Relaxed surfaces of Zr5Al3C (P63/mcm)

Miller indices refer to the conventional cell with roughly a = 8.3 Å, c = 5.6 Å. A slab's termination, or an adsorbate's site, needn't be the most stable one. Unless it was free, the lattice is the bulk crystal's, which may come from another functional.

A (10-10) slab with CO added as an adsorbate (Al24C9OZr40), relaxed in RPBE with the first 36 atoms held:
74
Lattice="5.6618 8.381 0 -5.6618 8.381 0 0 0 28.0727" pbc="T T F"
Al 1.415 2.508 6.236
Al -1.415 5.873 6.236
Al 1.415 10.889 6.236
Al -1.415 14.254 6.236
Zr 0 0 6.73
Zr -2.831 8.381 6.73
Zr 0 8.381 6.73
Zr 2.831 8.381 6.73
Zr -1.415 3.255 7.569
Zr 1.415 5.126 7.569
Zr -1.415 11.636 7.569
Zr 1.415 13.507 7.569
C -2.831 4.191 9.149
C 0 4.191 9.149
C 2.831 4.191 9.149
Al -4.246 7.557 9.136
Al 1.415 7.557 9.136
Al -1.415 9.205 9.136
Al 4.246 9.205 9.136
C 0 12.572 9.149
Zr 1.415 2.321 9.158
Zr -1.415 6.06 9.158
Zr 1.415 10.702 9.158
Zr -1.415 14.441 9.158
Zr -1.415 3.259 10.77
Zr 1.415 5.122 10.77
Zr -1.415 11.64 10.77
Zr 1.415 13.503 10.77
Zr 0 0 11.577
Zr -2.831 8.381 11.577
Zr 0 8.381 11.577
Zr 2.831 8.381 11.577
Al 1.415 2.512 12.065
Al -1.415 5.869 12.065
Al 1.415 10.893 12.065
Al -1.415 14.25 12.065
Al -4.228 6.705 13.499
Al 1.427 6.708 13.496
Al -1.437 10.052 13.507
Al 4.226 10.066 13.489
Zr 0.017 4.18 13.933
Zr -0.023 12.578 13.902
Zr 2.806 4.191 14.041
Zr -2.813 4.219 14.088
Zr -1.402 7.441 14.795
Zr 4.259 7.454 14.764
Zr -4.251 9.316 14.794
Zr 1.411 9.305 14.766
Al -1.213 5.001 16.426
Zr -4.239 6.487 16.381
Zr 1.445 6.503 16.416
C -5.639 8.377 16.406
C -2.821 8.359 16.425
C 0.024 8.386 16.395
C 2.853 8.369 16.388
Zr -1.451 10.232 16.407
Zr 4.221 10.24 16.387
Al 1.184 11.737 16.35
Al -1.345 13.403 16.395
Al 1.262 3.396 16.476
Zr -1.334 7.437 18.014
Zr 4.301 7.446 17.968
Zr -4.211 9.282 18.002
Zr 1.445 9.313 17.978
Zr 2.752 12.437 18.596
Zr -2.778 12.492 18.721
Zr -0.097 12.629 18.89
Zr -0.065 4.409 19.09
Al -3.957 6.641 19.317
Al 1.767 6.696 19.29
Al -1.346 10.05 19.336
Al 4.293 10.079 19.304
C -1.968 5.657 19.659
O -0.913 6.287 20.124

A (10-10) slab with CO added as an adsorbate (Al24C9OZr40), relaxed in RPBE with the first 36 atoms held:
74
Lattice="5.6618 8.381 0 -5.6618 8.381 0 0 0 28.0727" pbc="T T F"
Al 1.415 2.508 6.236
Al -1.415 5.873 6.236
Al 1.415 10.889 6.236
Al -1.415 14.254 6.236
Zr 0 0 6.73
Zr -2.831 8.381 6.73
Zr 0 8.381 6.73
Zr 2.831 8.381 6.73
Zr -1.415 3.255 7.569
Zr 1.415 5.126 7.569
Zr -1.415 11.636 7.569
Zr 1.415 13.507 7.569
C -2.831 4.191 9.149
C 0 4.191 9.149
C 2.831 4.191 9.149
Al -4.246 7.557 9.136
Al 1.415 7.557 9.136
Al -1.415 9.205 9.136
Al 4.246 9.205 9.136
C 0 12.572 9.149
Zr 1.415 2.321 9.158
Zr -1.415 6.06 9.158
Zr 1.415 10.702 9.158
Zr -1.415 14.441 9.158
Zr -1.415 3.259 10.77
Zr 1.415 5.122 10.77
Zr -1.415 11.64 10.77
Zr 1.415 13.503 10.77
Zr 0 0 11.577
Zr -2.831 8.381 11.577
Zr 0 8.381 11.577
Zr 2.831 8.381 11.577
Al 1.415 2.512 12.065
Al -1.415 5.869 12.065
Al 1.415 10.893 12.065
Al -1.415 14.25 12.065
Al -4.246 6.702 13.507
Al 1.415 6.723 13.503
Al -1.412 10.058 13.494
Al 4.242 10.058 13.494
Zr -2.806 4.195 14.015
Zr 0.018 4.195 13.958
Zr 2.813 4.195 13.958
Zr -0.025 12.576 14.015
Zr -1.402 7.442 14.783
Zr 4.233 7.442 14.783
Zr -4.246 9.319 14.824
Zr 1.415 9.321 14.776
Al 1.415 3.439 16.426
Zr -4.246 6.537 16.414
Zr 1.415 6.529 16.408
C -2.817 8.381 16.409
C 0.006 8.391 16.4
C 2.825 8.391 16.4
C 5.648 8.381 16.409
Zr -1.418 10.255 16.39
Zr 4.249 10.255 16.39
Al 1.415 11.745 16.412
Al -1.311 4.983 16.463
Al -1.519 13.364 16.463
Zr -1.409 7.454 17.983
Zr 4.24 7.454 17.983
Zr 1.415 9.343 17.983
Zr -4.246 9.391 18.072
Zr 0.02 12.591 18.799
Zr 2.811 12.591 18.799
Zr 0.039 4.185 18.979
Zr 2.792 4.185 18.979
Al -4.246 6.692 19.317
Al 1.415 6.784 19.318
Al -1.341 10.079 19.301
Al 4.172 10.079 19.301
C 1.415 2.293 19.824
O 1.415 3.247 20.674

A (10-10) slab with CO added as an adsorbate (Al24C9OZr40), relaxed in RPBE with the first 36 atoms held:
74
Lattice="5.6618 8.381 0 -5.6618 8.381 0 0 0 28.0727" pbc="T T F"
Al 1.415 2.508 6.236
Al -1.415 5.873 6.236
Al 1.415 10.889 6.236
Al -1.415 14.254 6.236
Zr 0 0 6.73
Zr -2.831 8.381 6.73
Zr 0 8.381 6.73
Zr 2.831 8.381 6.73
Zr -1.415 3.255 7.569
Zr 1.415 5.126 7.569
Zr -1.415 11.636 7.569
Zr 1.415 13.507 7.569
C -2.831 4.191 9.149
C 0 4.191 9.149
C 2.831 4.191 9.149
Al -4.246 7.557 9.136
Al 1.415 7.557 9.136
Al -1.415 9.205 9.136
Al 4.246 9.205 9.136
C 0 12.572 9.149
Zr 1.415 2.321 9.158
Zr -1.415 6.06 9.158
Zr 1.415 10.702 9.158
Zr -1.415 14.441 9.158
Zr -1.415 3.259 10.77
Zr 1.415 5.122 10.77
Zr -1.415 11.64 10.77
Zr 1.415 13.503 10.77
Zr 0 0 11.577
Zr -2.831 8.381 11.577
Zr 0 8.381 11.577
Zr 2.831 8.381 11.577
Al 1.415 2.512 12.065
Al -1.415 5.869 12.065
Al 1.415 10.893 12.065
Al -1.415 14.25 12.065
Al -4.243 6.704 13.51
Al 1.424 6.704 13.482
Al -1.424 10.045 13.494
Al 4.243 10.056 13.521
Zr 0.038 4.172 13.964
Zr -2.817 12.573 13.965
Zr -0.042 12.58 13.952
Zr 2.811 12.558 14.043
Zr -1.406 7.449 14.755
Zr 4.267 7.44 14.807
Zr -4.249 9.312 14.799
Zr 1.423 9.308 14.765
Al 1.452 3.424 16.423
Al -1.318 5.034 16.369
Zr -4.238 6.524 16.409
Zr 1.439 6.517 16.367
C -2.814 8.371 16.388
C 0.012 8.366 16.371
C 2.849 8.389 16.403
Zr -1.427 10.243 16.409
Zr 4.255 10.273 16.425
Al 1.251 11.712 16.379
C 0.006 0.034 16.479
Al -1.444 13.349 16.476
Zr 4.239 7.435 17.987
Zr -1.402 7.45 17.979
Zr 1.43 9.29 17.974
Zr -4.171 9.362 18.016
Zr 2.713 12.629 18.581
Zr -0.088 4.15 18.851
Zr -2.858 12.412 18.924
Zr 0.05 12.631 18.912
Al 1.469 6.633 19.269
Al -4.083 6.721 19.341
Al -1.149 10.022 19.299
Al 3.875 10.086 19.448
C 0.093 2.048 19.598
O 1.31 2.573 19.869

A (10-10) slab with N added as an adsorbate (Al6C2NZr10), relaxed in RPBE with the first 12 atoms held:
19
Lattice="5.6618 0 0 0 8.381 0 0 0 20.8145" pbc="T T F"
Al 1.415 2.518 6.246
Al 4.246 5.863 6.246
Zr 0 0 6.743
Zr 2.831 0 6.743
Zr 4.246 3.254 7.564
Zr 1.415 5.127 7.564
Al 4.246 0.833 9.157
Zr 1.415 2.328 9.157
C 0 4.191 9.157
C 2.831 4.191 9.157
Zr 4.246 6.053 9.157
Al 1.415 7.548 9.157
Zr 1.415 5.142 10.733
Zr 4.246 3.254 10.756
Zr 0.024 8.356 11.689
Zr 2.807 8.356 11.689
Al 1.415 2.571 12.065
Al 4.246 5.758 12.115
N 4.246 7.507 12.836

A (10-10) slab with N added as an adsorbate (Al6C2NZr10), relaxed in RPBE with the first 12 atoms held:
19
Lattice="5.6618 0 0 0 8.381 0 0 0 20.8145" pbc="T T F"
Al 1.415 2.518 6.246
Al 4.246 5.863 6.246
Zr 0 0 6.743
Zr 2.831 0 6.743
Zr 4.246 3.254 7.564
Zr 1.415 5.127 7.564
Al 4.246 0.833 9.157
Zr 1.415 2.328 9.157
C 0 4.191 9.157
C 2.831 4.191 9.157
Zr 4.246 6.053 9.157
Al 1.415 7.548 9.157
Zr 4.199 3.313 10.77
Zr 1.377 5.101 10.795
Zr 2.959 0.231 11.706
Zr 0.156 7.974 11.689
Al 1.091 2.396 12.079
N 1.952 6.817 12.137
Al 3.751 5.939 12.195
